Relaxed structures from a DFT study of Ta(NtBu)(NEt2)3 adsorbed on amorphous Si3N4 with 4.3 NH2 and 4.3 NH per nm²

They can include metastable forms and reference structures, such as a clean host or a free molecule. Learned potentials proposed many of the starting structures, and made any amorphous part.

A slab (C16H95N96Si62Ta), relaxed in r2SCAN+rVV10 with the first 78 atoms held:
270
Lattice="14.8504 0 0 -0.2059 15.6823 0 0 0 33" pbc="T T F"
H 13.02 4.703 5
H 5.492 12.544 5
H 11.577 2.737 5.169
H 2.224 5.796 5.18
H 4.048 10.578 5.169
H 9.546 13.637 5.18
H 4.895 0.087 5.398
H 6.408 2.757 5.417
H 12.217 7.928 5.398
H 13.73 10.598 5.417
H 0.223 4.558 5.589
H 7.545 12.399 5.589
H 4.157 3.87 5.727
H 11.479 11.711 5.727
H 0.017 7.137 5.786
H 7.34 14.978 5.786
Si 12.192 3.86 5.898
Si 4.664 11.701 5.898
H 9.923 7.277 6.009
H 2.395 15.118 6.009
H 13.265 0.943 6.179
H 5.737 8.784 6.179
N 12.342 7.451 6.282
N 4.814 15.292 6.282
H 1.965 1.413 6.474
N 8.97 2.868 6.483
N 0.587 4.529 6.536
Si 2.178 5.07 6.478
H 9.287 9.254 6.474
N 1.441 10.709 6.483
N 7.909 12.37 6.536
Si 9.501 12.911 6.478
N 3.631 4.099 6.553
H 8.647 6.42 6.608
H 5.314 6.986 6.606
N 10.953 11.94 6.553
H 1.118 14.262 6.608
H 12.636 14.827 6.606
Si 7.124 2.7 6.714
N 10.98 4.927 6.706
Si 14.446 10.541 6.714
N 3.452 12.768 6.706
N 5.484 6.014 6.828
N 12.807 13.855 6.828
Si 10.975 6.671 6.867
Si 13.918 7.426 6.882
Si 3.447 14.512 6.867
Si 6.389 15.267 6.882
N 8.33 5.551 7.019
N 0.802 13.392 7.019
N 13.073 3.293 7.276
N 5.545 11.134 7.276
N 2.119 1.667 7.433
Si 9.514 4.366 7.401
N 9.441 9.508 7.433
Si 1.986 12.207 7.401
N 6.909 1.189 7.522
Si 13.011 1.568 7.501
N 14.232 9.03 7.522
Si 5.483 9.409 7.501
Si 4.238 5.205 7.707
Si 11.56 13.046 7.707
Si 14.318 4.451 7.774
Si 6.811 5.541 7.783
N 2.79 6.118 7.84
Si 6.79 12.292 7.774
Si 14.133 13.382 7.783
N 10.112 13.959 7.84
Si 9.845 1.893 7.914
N 6.641 3.792 7.904
Si 2.317 9.735 7.914
N 13.963 11.633 7.904
N 11.346 1.037 7.985
N 3.818 8.878 7.985
N 14.023 6.166 8.137
N 6.495 14.007 8.137
N 10.729 7.092 8.543
N 3.201 14.934 8.543
Si 3.139 1.026 8.628
N 14.388 1.169 8.561
Si 0.963 2.194 8.616
Si 10.46 8.867 8.628
N 6.859 9.01 8.562
Si 8.284 10.035 8.617
N 9.858 3.391 8.787
Si 2.901 7.546 8.839
N 2.333 11.233 8.789
Si 10.223 15.387 8.837
N 9.027 0.709 8.889
N 1.499 8.551 8.891
N 4.623 1.684 8.998
Si 5.543 3.096 9.039
N 0.451 3.793 8.994
N 11.945 9.522 8.994
Si 12.863 10.935 9.038
N 7.769 11.633 8.999
Si 7.382 1.084 9.216
Si 14.704 8.928 9.217
N 4.678 4.534 9.343
N 6.419 6.386 9.317
N 12 12.375 9.341
N 13.748 14.225 9.314
N 2.148 1.866 9.808
Si 13.797 6.344 9.821
N 9.469 9.707 9.809
Si 6.269 14.184 9.823
Si 14.513 0.031 9.897
Si 6.983 7.874 9.899
N 6.79 2.483 10.095
Si 11.023 6.258 10.099
N 14.109 10.325 10.094
Si 3.493 14.1 10.101
N 6.358 0.111 10.254
N 12.508 5.322 10.262
N 13.68 7.953 10.255
N 4.98 13.165 10.271
Si 10.184 3.417 10.447
Si 5.722 5.368 10.511
N 3.512 7.371 10.462
Si 2.651 11.256 10.454
Si 13.049 13.208 10.505
N 10.837 15.212 10.456
Si 4.927 1.013 10.615
Si 0.706 4.339 10.618
N 0.392 5.975 10.595
N 8.424 7.311 10.62
Si 12.248 8.856 10.613
Si 8.025 12.182 10.624
N 7.714 13.817 10.595
N 0.896 15.15 10.62
N 11.712 2.66 10.815
N 9.953 5.095 10.758
N 4.179 10.504 10.836
N 2.425 12.935 10.763
N 11.076 7.67 11.142
N 3.547 15.513 11.141
N 2.309 4.33 11.239
N 9.63 12.172 11.245
N 13.686 0.744 11.263
Si 11.937 0.949 11.267
Si 2.692 2.663 11.262
N 6.157 8.588 11.268
Si 4.406 8.788 11.279
Si 10.012 10.505 11.263
Si 12.742 3.974 11.383
N 7.165 4.752 11.377
Si 8.519 5.783 11.426
Si 5.207 11.823 11.401
N 14.486 12.592 11.383
Si 0.991 13.624 11.43
N 9.087 2.652 11.515
Si 7.449 3.068 11.54
Si 3.103 5.922 11.544
H 0.51 6.465 11.473
N 1.55 10.492 11.52
Si -0.091 10.904 11.55
Si 10.43 13.765 11.539
H 7.845 14.304 11.475
N 4.341 2.337 11.584
N 14.404 3.457 11.572
N 11.655 10.174 11.581
N 6.871 11.305 11.587
Si 2.144 0.118 11.84
Si 9.466 7.958 11.842
N 4.755 5.661 11.897
N 12.084 13.51 11.886
Si 14.696 1.877 12.222
H 9.503 2.064 12.228
Si 7.165 9.72 12.228
H 1.966 9.899 12.229
N 1.622 1.703 12.317
N 8.942 9.544 12.32
H 4.8 2.6 12.449
H 12.139 10.461 12.427
H 5.087 5.188 12.725
H 12.434 13.041 12.709
N 11.322 0.948 12.897
N 12.322 4.557 12.94
N 2.166 6.456 12.873
N 8.999 6.638 12.88
N 3.794 8.769 12.911
N 9.484 14.319 12.851
N 1.473 14.485 12.882
N 6.749 2.5 13.029
N 14.028 10.314 13.001
N 4.782 12.412 12.963
H 11.428 5.004 13.071
H 3.853 12.792 13.081
H 6.839 1.51 13.226
H 2.1 7.419 13.16
H 14.048 9.316 13.172
H 9.487 15.274 13.172
H 1.537 5.826 13.344
H 11.564 0.118 13.426
H 11.719 1.737 13.401
H 3.992 7.912 13.417
H 4.237 9.521 13.432
H 8.936 13.678 13.401
H 9.569 6.266 13.625
H 2.052 14.106 13.617
H 12.603 4.019 13.746
H 5.041 11.831 13.75
N 14.054 1.798 13.829
H 7.055 3.015 13.844
N 6.523 9.641 13.839
H 14.245 10.784 13.872
H 13.867 0.849 14.132
H 6.383 8.688 14.156
H 11.368 12.222 14.15
H 11.963 7.124 14.339
H 14.674 2.22 14.511
H 1.26 9.172 14.492
H 7.128 10.097 14.513
H 0.982 12.183 14.488
H 2.349 11.067 14.59
H 12.127 14.223 14.64
H 11.191 10.559 14.673
H 9.052 11.725 14.782
H 13.813 13.719 14.814
H 10.021 8.6 15.045
C 11.18 11.59 15.028
C 1.749 11.784 15.155
H 11.312 5.778 15.299
C 11.953 6.664 15.33
H 0.112 8.126 15.326
H 2.404 12.609 15.448
C 12.933 14.071 15.361
C 0.892 8.875 15.485
H 12.969 6.334 15.558
C 9.792 11.922 15.563
H 2.416 7.372 15.75
H 13.171 15.042 15.805
H 9.7 12.972 15.852
H 9.352 7.253 15.976
C 10.034 8.107 16.02
N 12.262 11.731 15.999
N 0.261 10.006 16.155
C 2.045 8.258 16.269
C 11.453 7.649 16.387
N 12.334 8.782 16.427
H 2.884 8.95 16.37
C 1.132 11.154 16.398
H 9.552 11.302 16.428
C 12.514 13.096 16.455
H 9.655 8.809 16.765
Ta 13.264 10.235 16.868
H 0.543 11.923 16.924
H 11.626 13.497 16.967
H 1.933 10.882 17.101
H 13.295 13.06 17.224
H 1.719 7.963 17.269
H 10.785 6.087 17.753
C 11.435 6.966 17.761
H 12.444 6.653 18.037
H 10.719 10.083 18.33
H 11.073 7.659 18.523
H 10.901 11.799 18.715
H 0.576 10.147 18.852
N 13.368 10.54 18.859
C 10.919 10.792 19.138
H 0.351 12.581 19.334
C 14.658 10.496 19.548
C 12.254 10.501 19.796
H 10.109 10.709 19.864
C 0.239 11.841 20.128
H 12.218 9.515 20.288
H 14.615 9.745 20.351
H 12.418 11.235 20.597
H 1.197 11.747 20.645
H 14.361 12.224 20.843
